Relaxed structures: Pnma NiGe(011) on Pm-3m NdCd(100)

3 cells of NiGe(011) on 7 of NdCd(100), with [1-11] along [012]; the film is strained by +0.3% and −4.8% in the plane and +2.6% along its normal. The learned potential PET-MAD placed the film on the substrate, for up to three pairs of terminations. DFT then relaxed up to 6 Å on each side of the interface, with the rest of the substrate held and the rest of the film rigid, and the same atoms of each slab alone.

The interface (28 Cd, 48 Ge, 28 Nd and 48 Ni atoms), relaxed in r2SCAN+rVV10:
152
Lattice="3.8227 7.6454 0 -11.4681 3.8227 0 0 0 40.32" pbc="T T F"
Cd -1.906 1.904 6.813
Cd -9.551 5.727 6.813
Cd -5.729 5.727 6.813
Cd -1.906 5.727 6.813
Cd 1.917 5.727 6.813
Cd -5.729 9.55 6.813
Cd -1.906 9.55 6.813
Nd -7.642 3.816 8.723
Nd -3.82 3.816 8.723
Nd 0.003 3.816 8.723
Nd -7.642 7.639 8.723
Nd -3.82 7.639 8.723
Nd 0.003 7.638 8.723
Nd -7.642 11.461 8.723
Cd -5.728 1.912 10.75
Cd -1.905 1.912 10.75
Cd -9.55 5.735 10.75
Cd -5.728 5.735 10.75
Cd -1.905 5.735 10.75
Cd 1.918 5.735 10.75
Cd -5.728 9.557 10.75
Nd 0 0 12.775
Nd -7.645 3.823 12.775
Nd -3.823 3.823 12.775
Nd 0 3.823 12.775
Nd -7.645 7.645 12.775
Nd -3.823 7.645 12.775
Nd 0 7.645 12.775
Cd -5.734 1.911 14.686
Cd -1.911 1.911 14.686
Cd -9.557 5.734 14.686
Cd -5.734 5.734 14.686
Cd -1.911 5.734 14.686
Cd 1.911 5.734 14.686
Cd -5.734 9.557 14.686
Nd -0.053 3.823 16.51
Nd -0.089 7.622 16.473
Nd 3.812 7.635 16.497
Nd -7.626 7.66 16.529
Nd -3.738 7.603 16.59
Nd -7.605 3.757 16.696
Nd -3.846 4.011 16.887
Cd -2.175 1.72 18.259
Cd 1.789 5.691 18.327
Cd -9.391 5.892 18.378
Cd -5.598 9.214 18.424
Cd -1.764 6.028 18.724
Cd -1.669 9.376 18.741
Cd -5.945 6.01 18.764
Nd -7.28 11.26 19.856
Nd -0.397 3.374 20.051
Nd -7.852 4.027 20.696
Nd -3.889 7.811 20.751
Nd 1.004 7.68 20.878
Nd -8.452 7.914 20.901
Nd -3.65 4.233 21.244
Ge -5.655 2.268 21.564
Ge -6.241 6.145 22.131
Ge -0.106 1.3 22.227
Ge -6.232 9.646 22.155
Ge 0.213 4.805 22.37
Ge -1.396 7.516 22.413
Ni 3.205 6.7 23.004
Ni -3.82 1.702 23.128
Ni 1.384 2.879 23.14
Ni -6.666 4.004 23.197
Ni -1.286 2.956 23.33
Ni -9.694 4.121 23.276
Ni -1.863 5.409 23.259
Ni -5.097 7.936 23.271
Ni -7.576 7.852 23.507
Ni -4.525 5.477 23.567
Ni 0.526 6.718 23.648
Ni -2.58 9.174 23.654
Ge -8.218 5.69 24.141
Ge -1.904 0.801 24.21
Ge -4.517 10.145 24.231
Ge -3.231 3.718 24.307
Ge 2.009 5.03 24.288
Ge -3.199 7.094 24.376
Ge 0.304 2.912 25.227
Ge -7.301 11.027 25.159
Ge -4.725 1.67 25.305
Ge -5.964 4.666 25.308
Ge -0.923 5.942 25.364
Ge -6.047 8.009 25.372
Ni -6.682 2.549 26.128
Ni -1.58 3.804 26.144
Ni -9.776 5.083 26.1
Ni -4.654 6.37 26.212
Ni 0.467 7.656 26.181
Ni -7.955 8.906 26.189
Ni -0.937 1.184 26.418
Ni -7.343 6.27 26.406
Ni -5.508 10.138 26.449
Ni -4.174 3.754 26.541
Ni 0.925 5.024 26.463
Ni -2.22 7.607 26.49
Ge -9.222 7.164 27.345
Ge -2.817 2.075 27.368
Ge -7.974 4.173 27.359
Ge -2.833 5.462 27.386
Ge 2.256 6.725 27.378
Ge -4.127 8.499 27.372
Ge -5.676 3.007 28.269
Ge -0.579 4.281 28.269
Ge -10.813 5.083 28.283
Ge -5.716 6.357 28.283
Ge -0.619 7.631 28.283
Ge -6.951 9.378 28.269
Ni -1.229 2.173 29.172
Ni -9.45 3.443 29.169
Ni -4.353 4.717 29.169
Ni 0.744 5.991 29.169
Ni -7.6 7.27 29.172
Ni -2.503 8.544 29.172
Ni -3.897 2.066 29.5
Ni 1.2 3.34 29.5
Ni -6.952 4.623 29.495
Ni -1.856 5.898 29.495
Ni 3.241 7.172 29.495
Ni -5.171 8.437 29.5
Ge -2.557 3.785 30.359
Ge -8.845 5.55 30.361
Ge -3.748 6.824 30.361
Ge 1.349 8.098 30.361
Ge -8.928 8.882 30.359
Ge -3.832 10.156 30.359
Ge -0.265 2.624 31.36
Ge -5.369 4.735 31.376
Ge -0.272 6.009 31.376
Ge -6.636 7.721 31.36
Ge -1.539 8.995 31.36
Ge -6.643 11.106 31.376
Ni -3.962 3.055 32.141
Ni 1.135 4.329 32.141
Ni -5.237 9.426 32.141
Ni -0.942 0.484 32.181
Ni -7.313 5.58 32.181
Ni -2.216 6.855 32.181
Ni -6.689 3.034 32.394
Ni -1.592 4.309 32.394
Ni -9.871 5.602 32.434
Ni -4.774 6.877 32.434
Ni 0.322 8.151 32.434
Ni -7.963 9.406 32.394
Ge -2.1 2.193 33.301
Ge -8.626 3.869 33.295
Ge -3.529 5.143 33.295
Ge 1.568 6.418 33.295
Ge -8.471 7.29 33.301
Ge -3.374 8.565 33.301

The strained slab of Pnma NiGe(011) alone (48 Ge and 48 Ni atoms), relaxed in r2SCAN+rVV10:
96
Lattice="3.8227 7.6454 0 -11.4681 3.8227 0 0 0 24" pbc="T T F"
Ge -0.093 1.083 6.46
Ge -5.027 3.217 6.472
Ge 0.07 4.492 6.472
Ge -6.465 6.18 6.46
Ge -1.368 7.454 6.46
Ge -6.301 9.589 6.472
Ni -3.798 1.483 7.39
Ni 1.299 2.757 7.39
Ni -6.945 4.061 7.44
Ni -1.848 5.335 7.44
Ni 3.249 6.609 7.44
Ni -5.072 7.854 7.39
Ni -1.247 2.803 7.631
Ni -7.618 7.9 7.631
Ni -2.521 9.175 7.631
Ni -9.704 4.05 7.661
Ni -4.607 5.324 7.661
Ni 0.49 6.599 7.661
Ge -1.923 0.655 8.431
Ge -3.196 3.652 8.42
Ge 1.901 4.926 8.42
Ge -8.294 5.752 8.431
Ge -3.197 7.026 8.431
Ge -4.47 10.023 8.42
Ge 0.279 2.866 9.459
Ge -6.018 4.636 9.466
Ge -0.921 5.91 9.466
Ge -6.092 7.963 9.459
Ge -0.995 9.237 9.459
Ge -7.292 11.007 9.466
Ni -6.702 2.51 10.34
Ni -1.605 3.784 10.34
Ni -9.775 5.069 10.33
Ni -4.678 6.343 10.33
Ni 0.419 7.617 10.33
Ni -7.976 8.881 10.34
Ni -0.98 1.162 10.637
Ni -4.212 3.716 10.636
Ni 0.885 4.99 10.636
Ni -7.351 6.259 10.637
Ni -2.254 7.533 10.636
Ni -5.486 10.087 10.636
Ge -2.867 2.058 11.532
Ge -7.98 4.141 11.545
Ge -2.883 5.415 11.545
Ge 2.214 6.689 11.545
Ge -9.238 7.155 11.532
Ge -4.141 8.429 11.532
Ge -5.7 2.976 12.441
Ge -0.603 4.25 12.441
Ge -6.974 9.347 12.441
Ge -10.836 5.052 12.454
Ge -5.74 6.326 12.454
Ge -0.643 7.6 12.454
Ni -1.252 2.142 13.343
Ni -9.473 3.412 13.341
Ni -4.377 4.686 13.341
Ni 0.721 5.96 13.341
Ni -7.623 7.239 13.343
Ni -2.526 8.513 13.343
Ni -3.921 2.035 13.671
Ni 1.176 3.309 13.671
Ni -6.976 4.593 13.666
Ni -1.879 5.867 13.666
Ni 3.218 7.141 13.666
Ni -5.195 8.406 13.671
Ge -2.581 3.754 14.53
Ge -8.868 5.519 14.532
Ge -3.772 6.794 14.532
Ge 1.325 8.068 14.532
Ge -8.952 8.851 14.53
Ge -3.855 10.125 14.53
Ge -0.288 2.594 15.532
Ge -5.392 4.704 15.548
Ge -0.295 5.979 15.548
Ge -6.66 7.69 15.532
Ge -1.563 8.965 15.532
Ge -6.666 11.075 15.548
Ni -3.986 3.024 16.312
Ni 1.111 4.298 16.312
Ni -5.26 9.395 16.312
Ni -0.966 0.453 16.352
Ni -7.337 5.55 16.352
Ni -2.24 6.824 16.352
Ni -6.712 3.004 16.565
Ni -1.615 4.278 16.565
Ni -9.895 5.572 16.605
Ni -4.798 6.846 16.605
Ni 0.299 8.12 16.605
Ni -7.987 9.375 16.565
Ge -2.124 2.163 17.472
Ge -8.65 3.838 17.466
Ge -3.553 5.113 17.466
Ge 1.544 6.387 17.466
Ge -8.495 7.259 17.472
Ge -3.398 8.534 17.472

The interface (28 Cd, 48 Ge, 28 Nd and 48 Ni atoms), relaxed in r2SCAN+rVV10:
152
Lattice="3.8227 7.6454 0 -11.4681 3.8227 0 0 0 40.32" pbc="T T F"
Nd -7.646 3.816 7.177
Nd -3.824 3.816 7.177
Nd -0.001 3.816 7.177
Nd -7.646 7.639 7.177
Nd -3.824 7.638 7.177
Nd -0.001 7.639 7.177
Nd -7.646 11.461 7.177
Cd -1.91 1.907 9.014
Cd -9.556 5.729 9.014
Cd -5.733 5.729 9.014
Cd -1.911 5.729 9.014
Cd 1.912 5.729 9.014
Cd -5.733 9.552 9.014
Cd -1.911 9.552 9.014
Nd -0.001 0 11.097
Nd -7.647 3.823 11.097
Nd -3.824 3.823 11.097
Nd -0.001 3.823 11.097
Nd -7.647 7.646 11.097
Nd -3.824 7.646 11.097
Nd -0.001 7.646 11.097
Cd -5.734 1.911 13.102
Cd -1.911 1.911 13.102
Cd -9.557 5.734 13.102
Cd -5.734 5.734 13.102
Cd -1.911 5.734 13.102
Cd 1.911 5.734 13.102
Cd -5.734 9.557 13.102
Nd 0 0 15.013
Nd -7.645 3.823 15.013
Nd -3.823 3.823 15.013
Nd 0 3.823 15.013
Nd -7.645 7.645 15.013
Nd -3.823 7.645 15.013
Nd 0 7.645 15.013
Cd -5.958 2.042 16.824
Cd -1.744 5.589 16.892
Cd -5.858 5.862 16.921
Cd -5.691 9.575 16.994
Cd -1.444 2.09 17.184
Cd 1.75 5.247 17.247
Cd -9.688 5.757 17.214
Nd -0.039 7.808 18.195
Nd -3.85 3.966 18.44
Nd 3.57 7.166 19.104
Nd -3.685 8.096 19.121
Nd -7.258 3.946 19.406
Nd -7.511 7.322 19.391
Cd -1.79 5.761 19.889
Cd -2.091 1.97 20.02
Nd 0.564 3.89 20.32
Cd -4.776 2.188 20.916
Cd -9.751 4.874 20.976
Cd -4.705 5.705 20.979
Cd -5.813 9.443 20.965
Cd 0.642 7.015 21.079
Ge -8.575 8.954 21.86
Ge -2.212 3.876 21.983
Ge -7.261 5.802 21.987
Ge -3.434 10.031 22.02
Ge -0.798 0.829 22.077
Ge -2.201 7.264 22.084
Ni -2.785 1.671 22.929
Ni -5.936 4.115 22.916
Ni -0.805 5.525 22.893
Ni -9.168 6.767 22.858
Ni -7.191 10.573 22.928
Ni -4.15 7.972 22.988
Ni -6.773 7.931 23.081
Ni -0.368 2.9 23.206
Ni -8.522 4.079 23.205
Ni -3.426 5.423 23.305
Ni 1.738 6.686 23.348
Ni -1.675 9.227 23.414
Ge -4.093 3.296 24.11
Ge 1.002 4.565 24.051
Ge -10.397 5.085 24.087
Ge -5.41 6.273 24.073
Ge -0.212 7.589 24.103
Ge -5.43 9.625 24.116
Ge -1.81 2.141 25.043
Ge -6.97 4.166 25.041
Ge -8.17 7.234 24.983
Ge -1.82 5.484 25.058
Ge 3.298 6.76 25.094
Ge -3.146 8.464 25.099
Ni -0.457 3.83 25.949
Ni -5.585 2.54 25.958
Ni -8.843 5.104 25.959
Ni -3.76 6.339 25.95
Ni 1.368 7.647 25.956
Ni -6.849 8.912 25.977
Ni -3.121 3.771 26.248
Ni 1.98 5.027 26.216
Ni 0.008 1.224 26.255
Ni -6.405 6.281 26.253
Ni -1.275 7.587 26.26
Ni -4.42 10.11 26.26
Ge 0.084 5.924 27.148
Ge -3.749 1.642 27.157
Ge 1.35 2.924 27.163
Ge -10.119 3.388 27.168
Ge -5.036 4.629 27.151
Ge -5.045 7.974 27.165
Ge -6.622 2.537 28.076
Ge -1.525 3.812 28.076
Ge -7.856 5.558 28.062
Ge -2.759 6.833 28.062
Ge 2.338 8.107 28.062
Ge -7.896 8.909 28.076
Ni -0.162 2.172 28.963
Ni -8.505 3.45 28.965
Ni -3.408 4.724 28.965
Ni 1.689 5.998 28.965
Ni -6.533 7.269 28.963
Ni -1.436 8.543 28.963
Ni -2.761 2.078 29.288
Ni -6.077 4.617 29.293
Ni -0.98 5.892 29.293
Ni -9.132 7.175 29.288
Ni -4.035 8.449 29.288
Ni -7.351 10.989 29.293
Ge -4.654 3.005 30.154
Ge 0.443 4.279 30.154
Ge -9.834 5.062 30.152
Ge -4.737 6.336 30.152
Ge 0.36 7.611 30.152
Ge -5.928 9.376 30.154
Ge -1.177 2.19 31.169
Ge -7.542 3.902 31.154
Ge -2.445 5.176 31.154
Ge 2.652 6.45 31.154
Ge -7.549 7.287 31.169
Ge -2.452 8.561 31.169
Ni 0.229 0.51 31.934
Ni -6.142 5.607 31.934
Ni -1.045 6.881 31.934
Ni -3.122 3.035 31.974
Ni 1.975 4.309 31.974
Ni -4.396 9.406 31.974
Ni -5.68 3.057 32.227
Ni -0.583 4.331 32.227
Ni -8.869 5.586 32.187
Ni -3.772 6.86 32.187
Ni 1.325 8.134 32.187
Ni -6.954 9.428 32.227
Ge 0.662 2.598 33.088
Ge -9.377 3.471 33.094
Ge -4.28 4.745 33.094
Ge 0.817 6.019 33.094
Ge -5.709 7.695 33.088
Ge -0.612 8.969 33.088
